Relaxed structures from a DFT study of interstitial C at the coincidence interface of tetragonal MoSi2(110) with N-terminated WC-type TaN(0001)

They can include metastable forms and reference structures, such as a clean host or a free molecule. Learned potentials proposed many of the starting structures, and made any amorphous part.

A periodic cell (CMo26N36Si52Ta27), relaxed in r2SCAN with the first 30 atoms held:
142
Lattice="9.0347 0 0 4.4959 7.8367 0 0.5034 -0.3891 24.8409" pbc="T T T"
Ta 1.524 0.861 20.766
Ta 4.496 0.863 20.803
Ta 2.999 3.505 20.783
Ta 9.02 3.482 20.843
Ta 4.472 6.081 20.781
Ta 7.511 6.122 20.767
Ta 10.539 6.083 20.791
Ta 7.519 0.87 20.866
Ta 6.007 3.479 20.857
N 9.16 1.657 22.003
N 10.509 4.342 21.984
N 4.483 4.357 21.986
N 7.504 4.51 22
N 12.018 6.946 21.991
N 2.969 1.717 22.114
N 5.902 1.678 22.077
N 5.995 6.963 22.062
N 8.972 6.95 22.118
Mo 2.975 -0.02 23.654
Si 9.589 1.343 23.716
Si 7.448 5.036 23.714
Si 5.285 6.551 23.707
Si 5.327 1.342 23.775
Si 2.987 2.552 23.764
Si 9.707 6.548 23.767
Mo 9.79 3.927 23.936
Mo 7.496 -0.088 23.971
Mo 5.165 3.935 23.969
Si 11.974 5.192 24.121
Si 7.537 2.621 24.21
Si 3.577 1.012 1.247
Si 5.879 7.579 1.181
Si 8.134 0.995 1.303
Mo 5.841 2.324 1.349
Mo 10.385 2.334 1.271
Si 3.61 3.636 1.305
Si 5.829 4.973 1.301
Mo 8.111 6.26 1.271
Si 10.366 7.572 1.305
Si 8.147 3.659 1.406
Si 10.35 4.934 1.351
Mo 12.64 6.261 1.353
Si 2.461 2.979 3.546
Si 9.224 6.907 3.542
Mo 2.485 0.383 3.552
Mo 7 0.388 3.576
Si 4.742 1.689 3.583
Si 9.279 1.69 3.553
Si 6.976 2.982 3.584
Mo 4.737 4.296 3.578
Mo 9.254 4.302 3.58
Si 7.002 5.625 3.554
Si 11.53 5.622 3.57
Si 4.722 6.911 3.565
Si 3.599 1.03 5.822
Si 8.124 1.034 5.821
Mo 5.875 2.341 5.836
Mo 10.387 2.348 5.831
Si 3.625 3.664 5.824
Si 8.143 3.659 5.838
Si 5.855 4.954 5.819
Si 10.38 4.957 5.845
Mo 8.126 6.264 5.825
Mo 12.638 6.274 5.831
Si 5.869 7.58 5.829
Si 10.391 7.577 5.831
Si 7.024 5.637 8.046
Mo 2.498 0.375 8.1
Mo 7.013 0.392 8.103
Si 4.744 1.712 8.085
Si 9.268 1.687 8.101
Si 2.465 2.982 8.073
Si 7.007 3.012 8.098
Mo 4.746 4.32 8.063
Mo 9.262 4.324 8.119
Si 11.535 5.616 8.128
Si 4.736 6.928 8.121
Si 9.24 6.909 8.094
Mo 5.836 2.438 10.241
Si 5.998 5.003 10.245
Si 5.841 -0.127 10.254
Si 3.581 1.091 10.346
Mo 10.386 2.315 10.322
Si 3.578 3.601 10.274
Mo 12.735 6.191 10.294
Si 8.105 1.173 10.406
Si 8.176 3.675 10.395
Si 10.47 4.837 10.376
Si 5.901 7.568 10.428
Mo 8.166 6.32 10.526
Si 4.69 4.53 12.128
Si 6.445 1.192 12.251
Mo 10.755 6.384 12.25
Mo 8.731 0.023 12.532
C 8.847 6.859 12.453
Si 6.847 5.609 12.595
Si 10.579 2.627 12.836
N 9.129 1.775 13.735
N 10.52 4.251 13.701
N 6.012 6.829 13.713
N 5.989 1.685 13.842
N 2.847 1.822 13.78
N 4.482 4.324 13.825
N 7.436 4.452 13.791
N 8.905 6.987 13.792
N 12.016 6.894 13.88
Ta 4.439 0.906 15.029
Ta 8.956 3.524 15.017
Ta 1.492 0.814 15.057
Ta 7.556 0.885 15.078
Ta 5.999 3.448 15.052
Ta 2.992 3.481 15.082
Ta 10.525 6.037 15.089
Ta 4.497 6.054 15.083
Ta 7.494 6.089 15.139
N 2.979 1.733 16.518
N 6.004 1.718 16.512
N 9.017 1.731 16.527
N 4.507 4.341 16.524
N 7.501 4.337 16.529
N 10.499 4.337 16.511
N 5.98 6.945 16.538
N 9.013 6.974 16.503
N 12.017 6.96 16.535
Ta 1.488 0.862 17.927
Ta 4.504 0.864 17.929
Ta 2.99 3.473 17.93
Ta 6.003 3.469 17.942
Ta 9.009 3.471 17.932
Ta 4.487 6.085 17.934
Ta 7.503 6.09 17.944
Ta 10.51 6.093 17.934
Ta 7.512 0.863 17.95
N 3.002 1.748 19.336
N 4.499 4.346 19.331
N 10.513 4.347 19.329
N 5.986 6.958 19.328
N 9.021 6.965 19.34
N 12.015 6.962 19.335
N 6.006 1.735 19.373
N 9.025 1.739 19.352
N 7.51 4.349 19.353

A periodic cell (CMo26N36Si52Ta27), relaxed in r2SCAN with the first 30 atoms held:
142
Lattice="9.0347 0 0 4.4959 7.8367 0 0.5034 -0.3891 24.8409" pbc="T T T"
Ta 1.524 0.861 20.766
Ta 4.496 0.863 20.803
Ta 2.999 3.505 20.783
Ta 9.02 3.482 20.843
Ta 4.472 6.081 20.781
Ta 7.511 6.122 20.767
Ta 10.539 6.083 20.791
Ta 7.519 0.87 20.866
Ta 6.007 3.479 20.857
N 9.16 1.657 22.003
N 10.509 4.342 21.984
N 4.483 4.357 21.986
N 7.504 4.51 22
N 12.018 6.946 21.991
N 2.969 1.717 22.114
N 5.902 1.678 22.077
N 5.995 6.963 22.062
N 8.972 6.95 22.118
Mo 2.975 -0.02 23.654
Si 9.589 1.343 23.716
Si 7.448 5.036 23.714
Si 5.285 6.551 23.707
Si 5.327 1.342 23.775
Si 2.987 2.552 23.764
Si 9.707 6.548 23.767
Mo 9.79 3.927 23.936
Mo 7.496 -0.088 23.971
Mo 5.165 3.935 23.969
Si 11.974 5.192 24.121
Si 7.537 2.621 24.21
Si 3.583 0.991 1.222
Mo 10.39 2.312 1.243
Mo 8.117 6.237 1.243
Si 5.884 7.557 1.165
Si 8.141 0.975 1.285
Mo 5.844 2.301 1.326
Si 3.613 3.614 1.286
Si 10.357 4.913 1.335
Si 5.836 4.955 1.284
Mo 12.648 6.241 1.33
Si 10.37 7.551 1.289
Si 8.153 3.636 1.39
Mo 2.497 0.341 3.507
Mo 7.012 0.348 3.536
Si 4.75 1.647 3.547
Si 9.286 1.647 3.519
Si 2.471 2.938 3.512
Mo 4.747 4.256 3.535
Mo 9.265 4.262 3.541
Si 7.013 5.585 3.518
Si 11.541 5.581 3.535
Si 4.735 6.873 3.532
Si 9.238 6.869 3.51
Si 6.988 2.942 3.553
Si 3.617 0.97 5.78
Si 8.142 0.976 5.787
Mo 5.892 2.28 5.78
Mo 10.399 2.285 5.764
Si 3.633 3.599 5.76
Si 8.161 3.599 5.796
Si 5.879 4.9 5.756
Si 10.396 4.899 5.793
Mo 8.148 6.209 5.764
Mo 12.655 6.217 5.773
Si 5.887 7.522 5.781
Si 10.408 7.52 5.784
Mo 4.762 4.247 7.947
Mo 2.517 0.313 8.03
Mo 7.042 0.31 8.044
Si 4.763 1.626 8.035
Si 2.473 2.899 7.976
Si 7.028 2.933 8.029
Mo 9.295 4.23 8.046
Si 7.053 5.558 7.981
Si 9.285 6.843 8.036
Si 4.772 6.861 8.045
Si 9.291 1.608 8.075
Si 11.548 5.535 8.051
Si 3.565 3.455 10.097
Si 6.012 4.92 10.13
Mo 5.87 2.34 10.16
Mo 12.764 6.132 10.171
Si 3.604 0.931 10.341
Mo 10.413 2.241 10.306
Si 8.183 3.575 10.295
Mo 8.173 6.171 10.256
Si 10.324 7.595 10.253
Si 8.115 1.057 10.383
Si 10.48 4.777 10.374
Si 5.949 7.444 10.418
C 4.798 4.141 11.272
Si 6.427 1.119 12.232
Mo 10.74 6.307 12.312
Si 3.916 5.049 12.486
Mo 8.788 -0.063 12.566
Si 8.022 5.764 12.636
Si 10.541 2.611 12.834
N 5.997 1.72 13.807
N 9.131 1.809 13.781
N 2.817 1.869 13.822
N 10.502 4.234 13.751
N 7.537 4.498 13.771
N 9.016 6.858 13.759
N 5.925 7.009 13.874
N 4.418 4.439 13.981
N 11.985 6.955 13.963
Ta 4.448 0.9 14.994
Ta 5.998 3.506 15.022
Ta 1.475 0.846 15.084
Ta 7.538 0.939 15.092
Ta 2.999 3.5 15.121
Ta 8.94 3.547 15.055
Ta 10.481 6.065 15.119
Ta 7.462 6.15 15.12
Ta 4.494 6.151 15.157
N 2.998 1.747 16.536
N 5.995 1.751 16.497
N 7.49 4.375 16.522
N 10.492 4.36 16.534
N 9.005 6.992 16.517
N 9 1.759 16.56
N 4.51 4.364 16.568
N 5.977 6.984 16.591
N 12.006 7 16.578
Ta 1.488 0.886 17.947
Ta 4.503 0.884 17.926
Ta 2.993 3.489 17.948
Ta 5.998 3.49 17.941
Ta 9.002 3.491 17.947
Ta 7.505 0.886 17.962
Ta 4.483 6.104 17.968
Ta 7.497 6.108 17.951
Ta 10.506 6.111 17.954
N 3.004 1.756 19.342
N 4.5 4.352 19.341
N 10.512 4.356 19.339
N 5.987 6.97 19.34
N 9.017 6.976 19.345
N 12.01 6.977 19.349
N 6 1.748 19.375
N 9.024 1.751 19.361
N 7.504 4.361 19.355

A periodic cell (CMo26N36Si52Ta27), relaxed in r2SCAN with the first 30 atoms held:
142
Lattice="9.0347 0 0 4.4959 7.8367 0 0.5034 -0.3891 24.8409" pbc="T T T"
Ta 1.524 0.861 20.766
Ta 4.496 0.863 20.803
Ta 2.999 3.505 20.783
Ta 9.02 3.482 20.843
Ta 4.472 6.081 20.781
Ta 7.511 6.122 20.767
Ta 10.539 6.083 20.791
Ta 7.519 0.87 20.866
Ta 6.007 3.479 20.857
N 9.16 1.657 22.003
N 10.509 4.342 21.984
N 4.483 4.357 21.986
N 7.504 4.51 22
N 12.018 6.946 21.991
N 2.969 1.717 22.114
N 5.902 1.678 22.077
N 5.995 6.963 22.062
N 8.972 6.95 22.118
Mo 2.975 -0.02 23.654
Si 9.589 1.343 23.716
Si 7.448 5.036 23.714
Si 5.285 6.551 23.707
Si 5.327 1.342 23.775
Si 2.987 2.552 23.764
Si 9.707 6.548 23.767
Mo 9.79 3.927 23.936
Mo 7.496 -0.088 23.971
Mo 5.165 3.935 23.969
Si 11.974 5.192 24.121
Si 7.537 2.621 24.21
Si 3.562 1.009 1.234
Si 5.867 7.576 1.174
Si 8.121 0.992 1.297
Mo 5.827 2.321 1.345
Mo 10.37 2.331 1.269
Si 3.597 3.632 1.296
Si 10.335 4.931 1.343
Si 5.815 4.97 1.295
Mo 8.098 6.256 1.268
Si 10.353 7.57 1.297
Si 8.133 3.656 1.4
Mo 12.626 6.258 1.35
Mo 2.459 0.375 3.547
Si 9.252 1.683 3.542
Si 2.433 2.97 3.534
Si 6.975 5.619 3.537
Si 9.198 6.902 3.527
Mo 6.974 0.383 3.571
Si 4.715 1.682 3.569
Si 6.947 2.975 3.575
Mo 4.71 4.289 3.572
Mo 9.226 4.295 3.572
Si 11.504 5.616 3.553
Si 4.697 6.906 3.552
Si 3.559 1.02 5.817
Si 8.086 1.026 5.817
Mo 5.833 2.336 5.834
Mo 10.351 2.331 5.818
Si 3.58 3.649 5.8
Si 8.104 3.647 5.82
Si 5.812 4.946 5.801
Si 10.337 4.941 5.812
Mo 8.088 6.262 5.808
Mo 12.598 6.262 5.82
Si 5.831 7.573 5.814
Si 10.355 7.574 5.807
Si 6.996 5.635 8.01
Mo 2.429 0.362 8.114
Mo 6.965 0.395 8.108
Si 4.696 1.711 8.082
Si 9.222 1.676 8.106
Si 2.405 2.964 8.061
Si 6.958 3.002 8.076
Mo 4.681 4.315 8.064
Mo 9.216 4.285 8.073
Si 11.452 5.591 8.05
Si 4.664 6.917 8.083
Si 9.222 6.908 8.051
Si 6.027 4.965 10.115
Si 3.486 3.627 10.248
Mo 12.528 6.219 10.25
Si 5.722 -0.13 10.271
Mo 10.346 2.294 10.344
Mo 5.78 2.483 10.281
Mo 8.159 6.269 10.269
Si 3.579 1.082 10.359
Si 8.045 1.15 10.428
Si 8.151 3.66 10.367
Si 10.373 4.839 10.387
Si 6.082 7.579 10.61
C 5.125 6.03 11.445
Si 4.873 4.276 12.138
Si 6.375 1.141 12.25
Mo 10.709 6.42 12.273
Mo 8.824 -0.116 12.515
Si 8.121 5.749 12.647
Si 10.556 2.599 12.866
N 10.536 4.216 13.74
N 6.039 1.7 13.835
N 9.152 1.745 13.757
N 2.854 1.836 13.8
N 4.531 4.344 13.801
N 7.584 4.483 13.751
N 9.057 6.857 13.773
N 12.011 6.906 13.882
N 5.93 7.019 13.902
Ta 4.486 0.871 15.013
Ta 6.061 3.473 15.02
Ta 1.517 0.838 15.107
Ta 7.577 0.89 15.091
Ta 3.053 3.486 15.069
Ta 8.992 3.517 15.057
Ta 10.538 6.037 15.103
Ta 4.529 6.081 15.078
Ta 7.487 6.141 15.117
N 3.029 1.74 16.526
N 6.026 1.729 16.5
N 9.039 1.744 16.548
N 4.54 4.343 16.513
N 10.527 4.338 16.52
N 7.528 4.359 16.519
N 9.031 6.975 16.518
N 12.036 6.969 16.549
N 6.004 6.962 16.576
Ta 1.509 0.871 17.947
Ta 4.524 0.871 17.927
Ta 3.014 3.477 17.928
Ta 6.021 3.476 17.933
Ta 9.026 3.479 17.944
Ta 4.503 6.091 17.941
Ta 7.517 6.095 17.947
Ta 10.527 6.097 17.943
Ta 7.529 0.87 17.956
N 3.017 1.752 19.339
N 4.512 4.347 19.329
N 10.527 4.349 19.333
N 5.994 6.958 19.335
N 9.03 6.968 19.343
N 12.025 6.966 19.34
N 6.015 1.74 19.373
N 9.032 1.744 19.361
N 7.518 4.353 19.353

A periodic cell (CMo26N36Si52Ta27), relaxed in r2SCAN with the first 30 atoms held:
142
Lattice="9.0347 0 0 4.4959 7.8367 0 0.5034 -0.3891 24.8409" pbc="T T T"
Ta 1.524 0.861 20.766
Ta 4.496 0.863 20.803
Ta 2.999 3.505 20.783
Ta 9.02 3.482 20.843
Ta 4.472 6.081 20.781
Ta 7.511 6.122 20.767
Ta 10.539 6.083 20.791
Ta 7.519 0.87 20.866
Ta 6.007 3.479 20.857
N 9.16 1.657 22.003
N 10.509 4.342 21.984
N 4.483 4.357 21.986
N 7.504 4.51 22
N 12.018 6.946 21.991
N 2.969 1.717 22.114
N 5.902 1.678 22.077
N 5.995 6.963 22.062
N 8.972 6.95 22.118
Mo 2.975 -0.02 23.654
Si 9.589 1.343 23.716
Si 7.448 5.036 23.714
Si 5.285 6.551 23.707
Si 5.327 1.342 23.775
Si 2.987 2.552 23.764
Si 9.707 6.548 23.767
Mo 9.79 3.927 23.936
Mo 7.496 -0.088 23.971
Mo 5.165 3.935 23.969
Si 11.974 5.192 24.121
Si 7.537 2.621 24.21
Si 3.551 1.021 1.236
Si 5.855 7.586 1.177
Si 8.109 1.002 1.301
Mo 5.816 2.333 1.343
Mo 10.358 2.342 1.267
Si 3.586 3.644 1.297
Si 10.324 4.944 1.346
Si 5.805 4.982 1.298
Mo 8.086 6.269 1.266
Si 10.34 7.58 1.298
Si 8.12 3.669 1.403
Mo 12.614 6.269 1.351
Mo 2.439 0.397 3.542
Si 9.228 1.704 3.542
Si 2.413 2.994 3.535
Si 6.955 5.64 3.543
Si 9.177 6.922 3.536
Mo 6.952 0.403 3.571
Si 4.694 1.704 3.571
Si 6.926 2.997 3.579
Mo 4.689 4.311 3.571
Mo 9.204 4.317 3.574
Si 11.482 5.637 3.557
Si 4.674 6.926 3.559
Si 3.532 1.051 5.813
Si 8.049 1.056 5.82
Mo 5.801 2.365 5.832
Mo 10.314 2.369 5.808
Si 3.552 3.685 5.803
Si 8.07 3.681 5.83
Si 5.786 4.976 5.806
Si 10.308 4.981 5.828
Mo 8.059 6.286 5.816
Mo 12.57 6.295 5.822
Si 5.805 7.603 5.806
Si 10.321 7.602 5.82
Si 2.352 3 8.025
Mo 2.411 0.416 8.064
Mo 6.913 0.434 8.12
Si 4.647 1.737 8.091
Si 9.175 1.711 8.085
Si 6.896 3.043 8.086
Mo 9.181 4.333 8.094
Mo 4.644 4.354 8.061
Si 6.939 5.662 8.052
Si 11.438 5.659 8.105
Si 9.164 6.949 8.08
Si 4.668 6.968 8.06
Si 3.401 3.548 10.155
Si 5.839 5.056 10.23
Si 5.655 -0.123 10.346
Mo 10.262 2.331 10.307
Mo 5.688 2.496 10.298
Mo 8.031 6.284 10.308
Mo 12.626 6.334 10.256
Si 3.449 1.037 10.396
Si 7.988 1.218 10.377
Si 8.003 3.697 10.351
Si 5.833 7.572 10.428
Si 10.175 4.801 10.464
C 12.096 4.918 11.559
Si 4.641 4.079 12.152
Si 6.431 1.169 12.262
Mo 10.657 6.3 12.294
Mo 8.721 0.1 12.492
Si 10.576 2.615 12.841
Si 7.582 6.03 12.755
N 9.152 1.773 13.745
N 6.154 6.865 13.742
N 2.89 1.831 13.753
N 10.528 4.219 13.751
N 4.59 4.3 13.83
N 7.543 4.505 13.801
N 9.024 6.861 13.78
N 6.046 1.688 13.854
N 12.061 6.891 13.852
Ta 1.55 0.804 15.047
Ta 4.492 0.861 15.004
Ta 6.081 3.459 15.045
Ta 8.994 3.507 15.043
Ta 4.567 6.061 15.041
Ta 7.6 0.866 15.085
Ta 3.045 3.478 15.077
Ta 10.551 6.026 15.085
Ta 7.56 6.096 15.208
N 3.028 1.724 16.504
N 6.04 1.714 16.509
N 9.05 1.721 16.538
N 4.552 4.341 16.51
N 10.537 4.333 16.519
N 6.013 6.948 16.547
N 9.065 6.973 16.538
N 12.057 6.955 16.53
N 7.54 4.335 16.553
Ta 1.516 0.861 17.927
Ta 4.535 0.864 17.928
Ta 3.02 3.47 17.925
Ta 6.03 3.466 17.944
Ta 9.039 3.465 17.943
Ta 4.513 6.082 17.927
Ta 10.543 6.088 17.941
Ta 7.54 0.859 17.951
Ta 7.528 6.087 17.968
N 3.018 1.746 19.335
N 4.515 4.344 19.329
N 10.533 4.344 19.332
N 5.995 6.958 19.331
N 9.039 6.965 19.347
N 12.033 6.959 19.336
N 6.021 1.733 19.374
N 9.042 1.735 19.354
N 7.526 4.343 19.361

A periodic cell (CMo26N36Si52Ta27), relaxed in r2SCAN with the first 30 atoms held:
142
Lattice="9.0347 0 0 4.4959 7.8367 0 0.5034 -0.3891 24.8409" pbc="T T T"
Ta 1.524 0.861 20.766
Ta 4.496 0.863 20.803
Ta 2.999 3.505 20.783
Ta 9.02 3.482 20.843
Ta 4.472 6.081 20.781
Ta 7.511 6.122 20.767
Ta 10.539 6.083 20.791
Ta 7.519 0.87 20.866
Ta 6.007 3.479 20.857
N 9.16 1.657 22.003
N 10.509 4.342 21.984
N 4.483 4.357 21.986
N 7.504 4.51 22
N 12.018 6.946 21.991
N 2.969 1.717 22.114
N 5.902 1.678 22.077
N 5.995 6.963 22.062
N 8.972 6.95 22.118
Mo 2.975 -0.02 23.654
Si 9.589 1.343 23.716
Si 7.448 5.036 23.714
Si 5.285 6.551 23.707
Si 5.327 1.342 23.775
Si 2.987 2.552 23.764
Si 9.707 6.548 23.767
Mo 9.79 3.927 23.936
Mo 7.496 -0.088 23.971
Mo 5.165 3.935 23.969
Si 11.974 5.192 24.121
Si 7.537 2.621 24.21
Si 3.548 1.03 1.244
Si 5.851 7.593 1.183
Si 8.107 1.01 1.305
Mo 5.813 2.34 1.339
Mo 10.354 2.351 1.264
Si 3.582 3.651 1.303
Si 5.802 4.989 1.301
Si 10.323 4.952 1.35
Mo 8.084 6.276 1.262
Mo 12.613 6.277 1.349
Si 10.338 7.587 1.303
Si 8.116 3.677 1.408
Mo 2.432 0.411 3.538
Si 2.407 3.009 3.543
Si 9.173 6.936 3.54
Mo 6.946 0.418 3.567
Si 4.689 1.719 3.578
Si 9.223 1.719 3.555
Si 6.922 3.012 3.583
Mo 4.683 4.324 3.567
Mo 9.2 4.333 3.572
Si 6.948 5.653 3.55
Si 11.475 5.65 3.568
Si 4.668 6.941 3.565
Si 3.521 1.075 5.816
Si 8.048 1.079 5.834
Mo 5.798 2.385 5.828
Mo 10.311 2.386 5.812
Si 3.537 3.704 5.808
Si 8.065 3.701 5.831
Si 5.779 4.998 5.817
Mo 8.046 6.315 5.805
Mo 12.561 6.318 5.816
Si 5.792 7.625 5.822
Si 10.315 7.621 5.821
Si 10.297 4.997 5.861
Mo 4.638 4.377 8.044
Si 6.944 5.681 8.046
Mo 2.384 0.448 8.082
Mo 6.915 0.455 8.111
Si 4.634 1.771 8.069
Si 9.167 1.773 8.108
Si 2.367 3.045 8.096
Si 6.911 3.08 8.111
Mo 9.185 4.377 8.07
Si 11.426 5.674 8.107
Si 4.631 6.987 8.093
Si 9.151 6.973 8.08
Si 5.787 5.129 10.136
Mo 5.687 2.489 10.245
Si 5.626 -0.067 10.287
Si 3.45 1.166 10.329
Mo 10.271 2.397 10.348
Si 3.467 3.756 10.303
Mo 12.545 6.316 10.282
Mo 8.016 6.383 10.309
Si 7.979 1.313 10.363
Si 10.252 4.907 10.387
Si 5.775 7.617 10.4
Si 8.007 3.78 10.856
Si 6.391 1.164 12.243
Si 5.298 4.072 12.225
Mo 10.739 6.437 12.246
Mo 8.68 0.083 12.422
C 7.207 4.267 12.557
Si 7.59 6.933 12.623
Si 10.599 2.62 12.845
N 10.56 4.227 13.725
N 6.183 6.972 13.706
N 2.897 1.792 13.754
N 9.17 1.754 13.757
N 4.586 4.292 13.781
N 7.584 4.3 13.836
N 8.977 6.947 13.75
N 12.064 6.902 13.842
N 6.045 1.668 13.865
Ta 4.495 0.871 15.038
Ta 4.566 6.045 15.03
Ta 1.545 0.821 15.083
Ta 7.603 0.839 15.082
Ta 6.042 3.414 15.086
Ta 3.061 3.474 15.058
Ta 9.061 3.457 15.083
Ta 7.55 6.05 15.137
Ta 10.54 6.024 15.062
N 3.029 1.723 16.52
N 6.038 1.698 16.522
N 9.06 1.711 16.544
N 4.548 4.335 16.506
N 7.543 4.315 16.533
N 10.557 4.335 16.514
N 6.032 6.93 16.522
N 12.057 6.938 16.515
N 9.046 6.955 16.514
Ta 1.521 0.851 17.934
Ta 4.532 0.854 17.934
Ta 3.022 3.467 17.925
Ta 9.042 3.461 17.948
Ta 4.519 6.075 17.919
Ta 7.53 6.075 17.944
Ta 10.542 6.081 17.931
Ta 7.543 0.849 17.953
Ta 6.033 3.46 17.951
N 3.019 1.744 19.337
N 4.515 4.343 19.328
N 10.536 4.343 19.329
N 6.001 6.949 19.325
N 9.037 6.956 19.341
N 12.034 6.952 19.331
N 6.023 1.727 19.377
N 9.042 1.731 19.356
N 7.528 4.343 19.357

A slab (CMo26N36Si52Ta27), relaxed in r2SCAN with the first 30 atoms held:
142
Lattice="9.0347 0 0 4.4959 7.8367 0 0 0 36.56" pbc="T T F"
Ta 1.524 0.861 13.285
Ta 4.496 0.863 13.322
Ta 2.999 3.505 13.303
Ta 4.472 6.081 13.3
Ta 7.511 6.122 13.287
Ta 10.539 6.083 13.31
Ta 7.519 0.87 13.385
Ta 6.007 3.479 13.376
Ta 9.02 3.482 13.363
N 9.16 1.657 14.522
N 10.509 4.342 14.503
N 4.483 4.357 14.505
N 7.504 4.51 14.52
N 12.018 6.946 14.511
N 2.969 1.717 14.634
N 5.902 1.678 14.597
N 5.995 6.963 14.581
N 8.972 6.95 14.637
Si 9.589 1.343 16.235
Si 7.448 5.036 16.233
Si 5.285 6.551 16.226
Mo 7.471 7.817 16.174
Si 5.327 1.342 16.294
Si 2.987 2.552 16.283
Si 9.707 6.548 16.286
Mo 5.165 3.935 16.488
Mo 9.79 3.927 16.455
Mo 11.992 7.749 16.491
Si 11.974 5.192 16.64
Si 7.537 2.621 16.73
N 6.027 1.749 6.52
N 9.043 1.748 6.514
N 3.018 1.75 6.503
N 4.517 4.361 6.507
N 7.527 4.364 6.513
N 10.538 4.361 6.506
N 6.013 6.973 6.498
N 9.027 6.974 6.504
N 12.038 6.976 6.509
Ta 1.507 0.871 7.495
Ta 4.515 0.873 7.505
Ta 7.528 0.877 7.516
Ta 3.004 3.484 7.493
Ta 6.018 3.485 7.514
Ta 9.023 3.484 7.51
Ta 4.505 6.1 7.492
Ta 7.513 6.101 7.496
Ta 10.524 6.1 7.495
N 3.004 1.74 9.08
N 6.017 1.742 9.1
N 9.018 1.742 9.092
N 4.506 4.349 9.082
N 7.51 4.347 9.091
N 10.519 4.351 9.08
N 5.998 6.965 9.075
N 9.011 6.968 9.081
N 12.021 6.973 9.084
Ta 1.5 0.871 10.449
Ta 2.999 3.482 10.449
Ta 4.496 6.095 10.448
Ta 7.509 6.096 10.45
Ta 4.512 0.871 10.463
Ta 7.522 0.872 10.477
Ta 6.011 3.482 10.474
Ta 9.019 3.482 10.466
Ta 10.52 6.096 10.451
N 5.99 6.96 11.848
N 6.012 1.74 11.904
N 9.031 1.742 11.881
N 3.007 1.754 11.862
N 4.5 4.353 11.856
N 7.516 4.359 11.88
N 10.523 4.353 11.855
N 9.024 6.963 11.864
N 12.022 6.965 11.859
Si 6.376 7.183 18.544
Si 4.073 0.618 18.608
Mo 1.846 1.94 18.63
Mo 8.607 5.864 18.63
Si 8.631 0.6 18.666
Mo 6.338 1.93 18.706
Si 4.107 3.241 18.666
Si 10.847 4.54 18.712
Si 6.326 4.579 18.666
Mo 4.102 5.866 18.712
Si 10.861 7.178 18.666
Si 8.642 3.264 18.77
Si 5.231 1.289 20.944
Si 9.767 1.289 20.915
Si 2.953 2.581 20.908
Si 7.465 2.584 20.95
Mo 5.227 3.897 20.936
Mo 9.743 3.903 20.94
Si 7.49 5.224 20.92
Si 12.02 5.221 20.931
Si 5.213 6.511 20.928
Si 9.714 6.508 20.905
Mo 7.472 7.819 20.911
Mo 11.985 7.825 20.933
Si 4.087 0.627 23.193
Si 8.611 0.629 23.188
Mo 1.836 1.945 23.183
Mo 6.358 1.938 23.193
Si 4.104 3.256 23.188
Si 8.627 3.255 23.206
Si 6.34 4.551 23.19
Si 10.863 4.552 23.206
Mo 4.087 5.866 23.186
Mo 8.61 5.857 23.187
Si 6.355 7.174 23.192
Si 10.869 7.17 23.184
Si 2.949 2.579 25.435
Mo 5.218 3.904 25.427
Si 7.504 5.221 25.442
Mo 7.476 7.809 25.447
Mo 11.978 7.826 25.444
Si 5.223 1.303 25.468
Si 9.762 1.288 25.464
Si 7.465 2.601 25.451
Mo 9.747 3.906 25.485
Si 11.993 5.215 25.469
Si 5.231 6.518 25.473
Si 9.727 6.503 25.474
Si 8.558 0.678 27.644
Mo 4.148 5.769 27.595
Si 4.044 0.628 27.734
Mo 1.794 1.895 27.675
Mo 6.337 2.022 27.654
Si 4.037 3.173 27.684
Si 8.574 3.28 27.703
Si 6.409 4.618 27.683
Mo 8.658 5.857 27.711
Si 10.763 7.329 27.677
Si 10.989 4.448 27.809
Si 6.425 7.088 27.826
C 5.17 3.988 28.936
Si 7.179 0.715 29.675
Mo 11.174 6.111 29.697
Mo 4.92 7.643 29.72
Si 9.604 2.232 29.833
Si 9.33 4.541 29.822
Si 4.381 5.197 30.087
